Relaxed structures: Fm-3m Pt(111) on Cmc21 MoP2(010)

15 cells of Pt(111) on 6 of MoP2(010), with [10-1] along [20-1]; the film is strained by −2.4% and −3.8% in the plane and +4.2% along its normal. The learned potential PET-MAD placed the film on the substrate, for up to three pairs of terminations. DFT then relaxed up to 6 Å on each side of the interface, with the rest of the substrate held and the rest of the film rigid, and the same atoms of each slab alone.

The interface (Mo36P72Pt90), relaxed in r2SCAN+rVV10:
198
Lattice="6.3114 4.9901 0 -6.3114 9.9801 0 0 0 43.2" pbc="T T F"
P -1.584 3.589 6.95
P 1.571 3.589 6.95
P -4.74 8.579 6.95
P -1.584 8.579 6.95
P 1.571 8.579 6.95
P -1.584 13.569 6.95
Mo -0.003 4.972 8.303
Mo 3.153 4.972 8.303
Mo -3.158 9.962 8.303
Mo -0.003 9.962 8.303
Mo 3.153 9.962 8.303
Mo -0.003 14.952 8.303
P 1.575 1.905 8.352
P -1.581 6.895 8.352
P 1.575 6.895 8.352
P 4.731 6.895 8.352
P -1.581 11.885 8.352
P 1.575 11.885 8.352
P -1.581 4.399 10.035
P 1.574 4.399 10.035
P 4.73 4.399 10.035
P -4.737 9.389 10.035
P -1.581 9.389 10.035
P 1.574 9.389 10.035
Mo -0.005 2.489 10.267
Mo -3.161 7.479 10.267
Mo -0.005 7.479 10.267
Mo 3.151 7.479 10.267
Mo -3.161 12.469 10.267
Mo -0.005 12.469 10.267
P -1.584 5.998 11.472
P 1.571 5.998 11.472
P 4.727 5.998 11.472
P -4.74 10.988 11.472
P -1.584 10.988 11.472
P 1.571 10.988 11.472
P 0 3.476 12.564
P 3.156 3.476 12.564
P -3.156 8.466 12.564
P 0 8.466 12.564
P 3.156 8.466 12.564
P 0 13.456 12.564
Mo -1.578 4.99 13.762
Mo 1.578 4.99 13.762
Mo 4.733 4.99 13.762
Mo -4.734 9.98 13.762
Mo -1.578 9.98 13.762
Mo 1.578 9.98 13.762
P 0 1.903 14.033
P -3.156 6.893 14.033
P 0 6.893 14.033
P 3.156 6.893 14.033
P -3.156 11.883 14.033
P 0 11.883 14.033
P 0 4.398 15.581
P 3.156 4.398 15.581
P -3.156 9.388 15.581
P 0 9.388 15.581
P 3.156 9.388 15.581
P 0 14.378 15.581
Mo -1.578 2.495 15.852
Mo 1.578 2.495 15.852
Mo -4.734 7.485 15.852
Mo -1.578 7.485 15.852
Mo 1.578 7.485 15.852
Mo -1.578 12.475 15.852
P 0 0.981 17.05
P -3.156 5.971 17.05
P 0 5.971 17.05
P 3.156 5.971 17.05
P -3.156 10.961 17.05
P 0 10.961 17.05
P -1.577 3.495 18.146
P 1.575 3.514 18.133
P -1.579 8.488 18.147
P -1.575 13.489 18.134
P -4.733 8.478 18.153
P 1.574 8.483 18.152
Mo 0.004 0.007 19.361
Mo -0.006 5.005 19.36
Mo 3.163 5.01 19.363
Mo -3.163 9.978 19.37
Mo -0.002 9.976 19.373
Mo 3.153 9.972 19.369
P 1.57 1.908 19.561
P -1.586 6.906 19.612
P 1.589 6.919 19.636
P 4.721 6.917 19.627
P -1.578 11.884 19.567
P 1.588 11.878 19.606
P 1.574 4.389 21.139
P -1.598 4.332 21.175
P 4.731 4.39 21.169
P -4.744 9.322 21.21
P -1.584 9.324 21.194
P 1.627 9.326 21.21
Mo 3.171 2.528 21.318
Mo 0.009 2.499 21.353
Mo -3.168 7.464 21.397
Mo -0.007 7.459 21.396
Mo 3.156 7.458 21.446
Mo -0.025 12.445 21.355
P -1.581 6.013 22.511
P -4.657 11.041 22.475
P -1.673 11.052 22.486
P 1.487 5.936 22.631
P 5.037 5.953 22.629
P 1.351 10.923 22.624
Pt -1.674 8.017 24.04
Pt -4.2 9.034 24.031
Pt 3.319 6.008 24.138
Pt 3.707 3.296 24.154
Pt 2.938 8.664 24.193
Pt -0.856 2.697 24.319
Pt 1.203 4.338 24.347
Pt -0.018 12.387 24.254
Pt 0.444 9.671 24.402
Pt 5.857 4.959 24.504
Pt -3.776 6.411 24.506
Pt 0.799 7.076 24.524
Pt 1.651 1.678 24.616
Pt -1.309 5.318 24.609
Pt -2.088 10.608 24.619
Pt 2.79 4.547 26.709
Pt 0.667 2.902 26.841
Pt -1.86 3.866 26.842
Pt 4.859 6.205 26.789
Pt 2.37 7.197 26.786
Pt -0.195 8.219 26.803
Pt -2.708 9.188 26.833
Pt 1.947 9.855 26.812
Pt 1.5 12.547 26.798
Pt -1.025 13.505 26.779
Pt 0.259 5.555 26.898
Pt -2.292 6.569 26.884
Pt -5.222 10.174 26.864
Pt -0.568 10.87 26.883
Pt -3.111 11.873 26.905
Pt 0.132 1.382 29.201
Pt 2.244 3.054 29.202
Pt -0.28 4.04 29.215
Pt 4.342 4.705 29.168
Pt -2.806 5.032 29.221
Pt 1.837 5.701 29.203
Pt -0.695 6.705 29.223
Pt 3.924 7.36 29.18
Pt -3.23 7.705 29.211
Pt 1.404 8.364 29.172
Pt -1.12 9.362 29.214
Pt -3.649 10.363 29.233
Pt 0.991 11.026 29.21
Pt -1.536 12.03 29.22
Pt 0.556 13.689 29.189
Pt 1.772 1.508 31.562
Pt -0.753 2.506 31.562
Pt 3.876 3.172 31.562
Pt 1.351 4.17 31.562
Pt 5.98 4.835 31.562
Pt -1.173 5.168 31.562
Pt 3.455 5.833 31.562
Pt -3.698 6.166 31.562
Pt 0.93 6.831 31.562
Pt -1.594 7.829 31.562
Pt 3.034 8.494 31.562
Pt -4.119 8.827 31.562
Pt 0.51 9.492 31.562
Pt -2.015 10.491 31.562
Pt 0.089 12.154 31.562
Pt 0.788 2.728 33.915
Pt -1.736 3.726 33.915
Pt 2.892 4.392 33.915
Pt 0.368 5.39 33.915
Pt 4.996 6.055 33.915
Pt -2.157 6.388 33.915
Pt 2.471 7.053 33.915
Pt -0.053 8.051 33.915
Pt -2.578 9.049 33.915
Pt 2.051 9.714 33.915
Pt -5.102 10.047 33.915
Pt -0.474 10.712 33.915
Pt -2.998 11.71 33.915
Pt 1.63 12.376 33.915
Pt -0.895 13.374 33.915
Pt 0.224 1.293 36.313
Pt 2.328 2.956 36.313
Pt -0.197 3.954 36.313
Pt 4.431 4.62 36.313
Pt -2.721 4.952 36.313
Pt 1.907 5.618 36.313
Pt -0.618 6.616 36.313
Pt 4.011 7.281 36.313
Pt -3.142 7.614 36.313
Pt 1.486 8.279 36.313
Pt -1.038 9.277 36.313
Pt -3.563 10.275 36.313
Pt 1.065 10.94 36.313
Pt -1.459 11.938 36.313
Pt 0.645 13.602 36.313

The strained slab of Fm-3m Pt(111) alone (Pt90), relaxed in r2SCAN+rVV10:
90
Lattice="6.3114 4.9901 0 -6.3114 9.9801 0 0 0 25.6" pbc="T T F"
Pt 1.355 1.81 6.899
Pt -1.169 2.808 6.899
Pt 3.459 3.473 6.899
Pt 0.935 4.471 6.899
Pt 5.563 5.136 6.899
Pt -1.59 5.469 6.899
Pt 3.038 6.134 6.899
Pt 0.514 7.132 6.899
Pt -2.011 8.13 6.899
Pt 2.618 8.796 6.899
Pt -4.535 9.128 6.899
Pt 0.093 9.794 6.899
Pt -2.432 10.792 6.899
Pt 2.197 11.457 6.899
Pt -0.328 12.455 6.899
Pt 0.455 2.957 9.275
Pt -2.069 3.955 9.275
Pt 2.559 4.62 9.275
Pt 0.035 5.618 9.275
Pt 4.663 6.283 9.275
Pt -2.49 6.616 9.275
Pt 2.138 7.281 9.275
Pt -0.386 8.279 9.275
Pt -2.911 9.277 9.275
Pt 1.718 9.943 9.275
Pt -5.435 10.275 9.275
Pt -0.807 10.941 9.275
Pt -3.332 11.939 9.275
Pt 1.297 12.604 9.275
Pt -1.228 13.602 9.275
Pt 0.013 1.444 11.624
Pt 2.117 3.107 11.625
Pt -0.408 4.105 11.624
Pt 4.221 4.77 11.625
Pt -2.932 5.103 11.624
Pt 1.696 5.768 11.624
Pt -0.828 6.766 11.624
Pt 3.8 7.432 11.624
Pt -3.353 7.764 11.624
Pt 1.275 8.43 11.625
Pt -1.249 9.428 11.625
Pt -3.774 10.426 11.625
Pt 0.855 11.091 11.624
Pt -1.67 12.089 11.625
Pt 0.434 13.752 11.624
Pt 1.643 1.604 13.975
Pt -0.882 2.602 13.975
Pt 3.747 3.267 13.975
Pt 1.222 4.265 13.975
Pt 5.85 4.931 13.975
Pt -1.303 5.263 13.975
Pt 3.326 5.929 13.975
Pt -3.827 6.261 13.975
Pt 0.801 6.927 13.975
Pt -1.723 7.925 13.975
Pt 2.905 8.59 13.975
Pt -4.248 8.923 13.975
Pt 0.38 9.588 13.975
Pt -2.144 10.586 13.975
Pt -0.04 12.249 13.975
Pt 0.659 2.824 16.327
Pt -1.865 3.822 16.327
Pt 2.763 4.487 16.327
Pt 0.238 5.485 16.327
Pt 4.867 6.151 16.327
Pt -2.286 6.483 16.327
Pt 2.342 7.149 16.327
Pt -0.182 8.147 16.327
Pt -2.707 9.145 16.327
Pt 1.921 9.81 16.327
Pt -5.231 10.143 16.327
Pt -0.603 10.808 16.327
Pt -3.128 11.806 16.327
Pt 1.501 12.471 16.327
Pt -1.024 13.469 16.327
Pt 0.095 1.389 18.725
Pt 2.198 3.052 18.725
Pt -0.326 4.05 18.725
Pt 4.302 4.715 18.725
Pt -2.851 5.048 18.725
Pt 1.778 5.713 18.725
Pt -0.747 6.711 18.725
Pt 3.881 7.377 18.725
Pt -3.271 7.709 18.725
Pt 1.357 8.375 18.725
Pt -1.168 9.373 18.725
Pt -3.692 10.371 18.725
Pt 0.936 11.036 18.725
Pt -1.588 12.034 18.725
Pt 0.515 13.697 18.725
